Relaxed structures: Pnma SrZrO3(001) on Pnma LaYO3(100)

1 cell of SrZrO3(001) on 1 of LaYO3(100), with [100] along [001]; the film is strained by +3.5% and +0.7% in the plane and −1.5% along its normal. The learned potential PET-MAD placed the film on the substrate, for up to three pairs of terminations. DFT then relaxed up to 6 Å on each side of the interface, with the rest of the substrate held and the rest of the film rigid, and the same atoms of each slab alone.

The interface (12 La, 78 O, 14 Sr, 12 Y and 14 Zr atoms), relaxed in r2SCAN+rVV10:
130
Lattice="5.8676 0 0 0 8.4871 0 0 0 50.4" pbc="T T F"
O 5.118 0.135 6.755
O 5.119 4.106 6.758
O 2.282 2.12 7.223
La 5.817 6.365 7.406
Y 3.102 0.098 7.616
Y 3.101 4.144 7.618
La 0.062 2.122 7.71
O 3.574 6.364 7.827
O 1.266 4.877 8.78
O 1.265 7.856 8.776
O 4.008 0.545 9.489
O 4.009 3.692 9.488
O 0.772 2.121 10.167
La 2.799 6.365 10.252
Y 0.029 0.01 10.571
Y 0.031 4.232 10.571
La 3.021 2.121 10.932
O 5.147 6.366 10.872
O 1.808 4.83 11.775
O 1.808 7.901 11.775
O 4.741 0.587 12.456
O 4.741 3.657 12.456
O 2.17 2.122 13.27
La 0.093 6.365 13.332
Y 2.934 0 13.634
Y 2.934 4.244 13.634
La 5.774 2.122 13.936
O 3.697 6.365 13.998
O 1.126 4.83 14.812
O 1.126 7.901 14.812
O 4.06 0.587 15.493
O 4.06 3.657 15.493
O 0.764 2.122 16.308
La 2.841 6.365 16.369
Y 0 0 16.671
Y 0 4.244 16.671
La 3.027 2.122 16.974
O 5.104 6.365 17.035
O 1.808 4.83 17.849
O 1.808 7.901 17.849
O 4.741 0.587 18.53
O 4.741 3.657 18.53
O 2.167 2.121 19.368
La 0.091 6.365 19.424
Y 2.933 0 19.704
Y 2.934 4.242 19.703
La 5.755 2.12 20.038
O 3.696 6.365 20.102
O 1.145 4.834 20.903
O 1.143 7.898 20.901
O 4.103 0.601 21.516
O 4.101 3.644 21.518
O 0.718 2.12 22.471
La 2.874 6.361 22.462
Y 5.854 4.268 22.748
Y 5.854 8.459 22.747
La 3.024 2.12 23.013
O 5.122 6.363 23.065
O 1.869 4.685 23.908
O 1.868 8.038 23.907
O 4.544 0.497 24.488
O 4.546 3.742 24.489
O 2.459 2.119 25.524
Sr 0.044 6.361 25.603
Zr 2.934 4.256 25.659
Zr 2.934 8.467 25.658
Sr 5.793 2.118 25.901
O 3.267 6.362 25.915
O 1.156 4.305 26.797
O 1.157 8.419 26.797
O 4.115 0.318 27.359
O 4.114 3.917 27.361
O 5.632 6.361 28.218
Sr 2.758 2.116 28.483
Zr 5.834 4.284 28.508
Sr 3.065 6.361 28.513
Zr 5.835 8.437 28.508
O 0.163 2.118 28.723
O 1.672 4.535 29.704
O 1.673 8.186 29.703
O 4.61 4.549 30.175
O 4.611 8.173 30.175
O 3.016 2.117 30.989
Sr 0.165 6.361 31.311
Sr 5.655 2.118 31.416
Zr 2.91 4.239 31.363
Zr 2.91 8.484 31.363
O 2.804 6.361 31.737
O 1.21 0.307 32.552
O 1.21 3.928 32.552
O 4.143 0.307 33.024
O 4.145 3.927 33.023
O 5.737 6.361 33.839
Sr 2.721 2.118 34.159
Zr 5.844 4.239 34.212
Zr 5.844 8.483 34.213
Sr 3.099 6.361 34.265
O 0.083 2.117 34.587
O 1.676 4.551 35.4
O 1.677 8.171 35.401
O 4.61 4.549 35.872
O 4.611 8.173 35.873
O 3.016 2.117 36.687
Sr 0.165 6.361 37.008
Sr 5.655 2.118 37.114
Zr 2.91 4.239 37.061
Zr 2.91 8.484 37.061
O 2.804 6.361 37.435
O 1.21 0.307 38.25
O 1.21 3.928 38.249
O 4.143 0.307 38.722
O 4.145 3.927 38.721
O 5.721 6.361 39.61
Sr 2.7 2.119 39.835
Zr 5.805 0.015 39.94
Zr 5.805 4.223 39.94
Sr 3.099 6.362 39.92
O 0.122 2.118 40.263
O 1.828 4.436 40.922
O 1.827 8.283 40.923
O 4.719 4.391 41.663
O 4.719 8.332 41.663
O 3.075 2.119 42.615
Zr 2.704 4.268 42.67
Zr 2.704 8.456 42.67
Sr 5.734 2.121 42.789
O 3.068 6.362 42.919
Sr 5.787 6.365 42.915
O 1.052 0.043 43.65
O 1.053 4.191 43.65

The strained slab of Pnma SrZrO3(001) alone (42 O, 14 Sr and 14 Zr atoms), relaxed in r2SCAN+rVV10:
70
Lattice="5.8676 0 0 0 8.4871 0 0 0 32" pbc="T T F"
O 4.739 4.281 6.558
O 4.739 8.436 6.558
Sr 0.029 2.115 7.284
O 2.717 2.115 7.294
Sr 0.072 6.359 7.427
Zr 3.095 0.022 7.547
Zr 3.095 4.208 7.547
O 2.74 6.359 7.612
O 1.086 0.137 8.545
O 1.087 4.093 8.545
O 3.976 0.193 9.291
O 3.976 4.037 9.291
O 5.684 6.358 9.948
Sr 2.698 2.115 10.292
Zr 5.863 4.251 10.274
Zr 5.864 8.467 10.275
Sr 3.097 6.358 10.373
O 0.077 2.115 10.591
O 1.658 4.526 11.488
O 1.659 8.191 11.488
O 4.609 4.547 11.964
O 4.61 8.17 11.964
O 3.015 2.115 12.778
Sr 0.164 6.358 13.1
Sr 5.654 2.115 13.206
Zr 2.909 4.236 13.152
Zr 2.909 8.481 13.153
O 2.803 6.358 13.527
O 1.209 0.304 14.341
O 1.21 3.925 14.341
O 4.142 0.304 14.813
O 4.144 3.924 14.812
O 5.736 6.358 15.628
Sr 2.721 2.115 15.948
Zr 5.843 4.237 16.002
Zr 5.843 8.48 16.002
Sr 3.098 6.358 16.054
O 0.082 2.115 16.376
O 1.675 4.548 17.189
O 1.676 8.168 17.19
O 4.609 4.547 17.661
O 4.61 8.17 17.662
O 3.015 2.115 18.476
Sr 0.164 6.358 18.797
Sr 5.654 2.115 18.903
Zr 2.909 4.236 18.85
Zr 2.909 8.481 18.85
O 2.803 6.358 19.224
O 1.209 0.304 20.039
O 1.21 3.925 20.039
O 4.142 0.304 20.511
O 4.144 3.924 20.51
O 5.721 6.359 21.399
Sr 2.7 2.116 21.624
Zr 5.804 0.012 21.729
Zr 5.804 4.221 21.729
Sr 3.098 6.359 21.709
O 0.121 2.115 22.052
O 1.827 4.433 22.711
O 1.826 8.28 22.712
O 4.718 4.389 23.452
O 4.718 8.329 23.452
O 3.074 2.116 24.404
Zr 2.704 4.265 24.459
Zr 2.703 8.453 24.459
Sr 5.733 2.118 24.578
O 3.067 6.359 24.708
Sr 5.787 6.362 24.704
O 1.052 0.041 25.439
O 1.052 4.188 25.439

The interface (12 La, 78 O, 14 Sr, 12 Y and 14 Zr atoms), relaxed in r2SCAN+rVV10:
130
Lattice="5.8676 0 0 0 8.4871 0 0 0 50.4" pbc="T T F"
O 5.118 0.135 6.664
O 5.119 4.106 6.666
O 2.282 2.12 7.131
La 5.817 6.365 7.315
Y 3.102 0.098 7.525
Y 3.101 4.144 7.526
La 0.062 2.122 7.618
O 3.574 6.364 7.736
O 1.266 4.877 8.688
O 1.265 7.856 8.685
O 4.008 0.545 9.397
O 4.009 3.692 9.397
O 0.772 2.121 10.075
La 2.799 6.365 10.161
Y 0.029 0.01 10.479
Y 0.031 4.232 10.48
La 3.021 2.121 10.84
O 5.147 6.366 10.78
O 1.808 4.83 11.683
O 1.808 7.901 11.683
O 4.741 0.587 12.364
O 4.741 3.657 12.364
O 2.17 2.122 13.179
La 0.093 6.365 13.24
Y 2.934 0 13.542
Y 2.934 4.244 13.542
La 5.774 2.122 13.845
O 3.697 6.365 13.906
O 1.126 4.83 14.721
O 1.126 7.901 14.721
O 4.06 0.587 15.402
O 4.06 3.657 15.402
O 0.764 2.122 16.216
La 2.841 6.365 16.278
Y 0 0 16.58
Y 0 4.244 16.58
La 3.027 2.122 16.882
O 5.104 6.365 16.944
O 1.808 4.83 17.758
O 1.808 7.901 17.758
O 4.741 0.587 18.439
O 4.741 3.657 18.439
O 2.168 2.122 19.274
La 0.089 6.366 19.33
Y 2.932 4.245 19.616
Y 2.932 8.486 19.616
La 5.757 2.122 19.934
O 3.691 6.366 20.035
O 1.135 4.825 20.797
O 1.133 7.908 20.796
O 4.094 0.612 21.43
O 4.094 3.633 21.43
O 0.723 2.122 22.392
La 2.886 6.365 22.406
Y 5.857 4.262 22.637
Y 5.857 8.47 22.637
La 3.032 2.122 22.935
O 5.147 6.366 22.948
O 1.872 4.641 23.803
O 1.873 8.091 23.802
O 4.555 0.499 24.399
O 4.555 3.745 24.399
Sr 5.862 6.365 25.439
O 2.501 2.122 25.558
Zr 2.944 4.284 25.577
Zr 2.944 8.448 25.577
Sr 5.865 2.122 25.744
O 3.327 6.365 25.671
O 1.18 4.535 26.722
O 1.18 8.195 26.722
O 4.122 0.119 27.285
O 4.122 4.124 27.285
O 0.172 2.122 28.238
Zr 0.003 0.004 28.439
Zr 0.003 4.24 28.439
Sr 2.888 6.365 28.373
Sr 3.004 2.122 28.476
O 5.731 6.365 28.694
O 1.728 0.163 29.616
O 1.728 4.08 29.616
O 4.65 0.31 30.101
O 4.651 3.933 30.101
O 3.056 6.365 30.915
Sr 0.205 2.122 31.237
Zr 2.95 -0.001 31.289
Zr 2.95 4.244 31.29
Sr 5.695 6.365 31.343
O 2.844 2.122 31.663
O 1.25 4.555 32.478
O 1.25 8.176 32.478
O 4.185 8.175 32.949
O 4.183 4.555 32.95
O 5.777 2.122 33.765
Zr 0.016 0 34.139
Zr 0.016 4.244 34.139
Sr 2.761 6.365 34.085
Sr 3.139 2.122 34.191
O 0.123 6.365 34.513
O 1.716 0.311 35.327
O 1.717 3.932 35.327
O 4.65 0.31 35.798
O 4.651 3.933 35.799
O 3.056 6.365 36.613
Sr 0.205 2.122 36.934
Zr 2.95 -0.001 36.987
Zr 2.95 4.244 36.987
Sr 5.695 6.365 37.04
O 2.844 2.122 37.361
O 1.25 4.555 38.176
O 1.25 8.176 38.176
O 4.183 4.555 38.648
O 4.185 8.175 38.647
O 0.043 2.144 39.484
Sr 2.791 6.365 39.825
Zr 0.036 8.48 39.84
Sr 3.028 2.092 39.865
Zr 5.843 4.244 39.854
O 0.072 6.372 40.187
O 1.857 4.094 40.876
O 4.378 0.471 41.169
O 1.452 0.16 41.341
O 4.754 4.009 41.612
O 3.108 6.383 42.492
Zr 2.755 4.22 42.622
Zr 3.273 0.069 42.714
Sr 5.829 6.324 42.722
Sr 0.131 2.08 42.762
O 2.84 2.121 42.931
O 1.111 4.361 43.61
O 4.906 8.443 43.745

The strained slab of Pnma SrZrO3(001) alone (42 O, 14 Sr and 14 Zr atoms), relaxed in r2SCAN+rVV10:
70
Lattice="5.8676 0 0 0 8.4871 0 0 0 33.6" pbc="T T F"
O 1.041 8.484 7.227
O 4.796 4.122 7.297
O 3.094 6.367 8.061
Sr 0.062 2.114 8.216
Sr 5.778 6.396 8.153
Zr 2.682 8.421 8.237
Zr 3.153 4.241 8.279
O 2.804 2.115 8.402
O 1.159 4.492 9.309
O 4.605 8.421 9.455
O 1.687 8.149 9.879
O 4.042 4.341 10.03
O 0.006 2.135 10.751
Zr 0.04 4.224 11.05
Zr 0.012 0.008 11.087
Sr 3.053 2.102 11.087
Sr 2.832 6.279 11.051
O 5.841 6.368 11.373
O 1.732 4.019 12.221
O 1.635 0.384 12.39
O 4.641 0.31 12.731
O 4.642 3.933 12.731
O 3.047 6.365 13.546
Zr 2.942 -0.001 13.92
Sr 0.196 2.122 13.867
Zr 2.942 4.244 13.92
Sr 5.687 6.365 13.973
O 2.835 2.121 14.294
O 1.241 4.555 15.109
O 1.242 8.175 15.108
O 4.175 4.554 15.58
O 4.176 8.175 15.579
O 5.768 2.122 16.395
Sr 2.753 6.365 16.716
Zr 0.008 0 16.769
Sr 3.131 2.122 16.822
Zr 0.008 4.244 16.769
O 0.115 6.365 17.143
O 1.708 0.311 17.957
O 1.709 3.931 17.957
O 4.641 0.31 18.429
O 4.642 3.933 18.429
O 3.047 6.365 19.244
Zr 2.942 -0.001 19.618
Sr 0.196 2.122 19.565
Zr 2.942 4.244 19.618
Sr 5.687 6.365 19.671
O 2.835 2.121 19.992
O 1.241 4.555 20.806
O 1.242 8.175 20.806
O 4.175 4.554 21.278
O 4.176 8.175 21.277
O 0.035 2.144 22.114
Sr 3.019 2.092 22.496
Zr 5.834 4.244 22.484
Sr 2.783 6.364 22.456
Zr 0.028 8.48 22.471
O 0.063 6.372 22.817
O 1.848 4.094 23.507
O 4.369 0.471 23.799
O 1.444 0.16 23.971
O 4.746 4.009 24.242
O 3.099 6.383 25.123
Zr 3.265 0.069 25.344
Zr 2.747 4.22 25.253
Sr 0.123 2.08 25.392
Sr 5.82 6.323 25.353
O 2.832 2.121 25.561
O 1.103 4.36 26.24
O 4.898 8.443 26.375
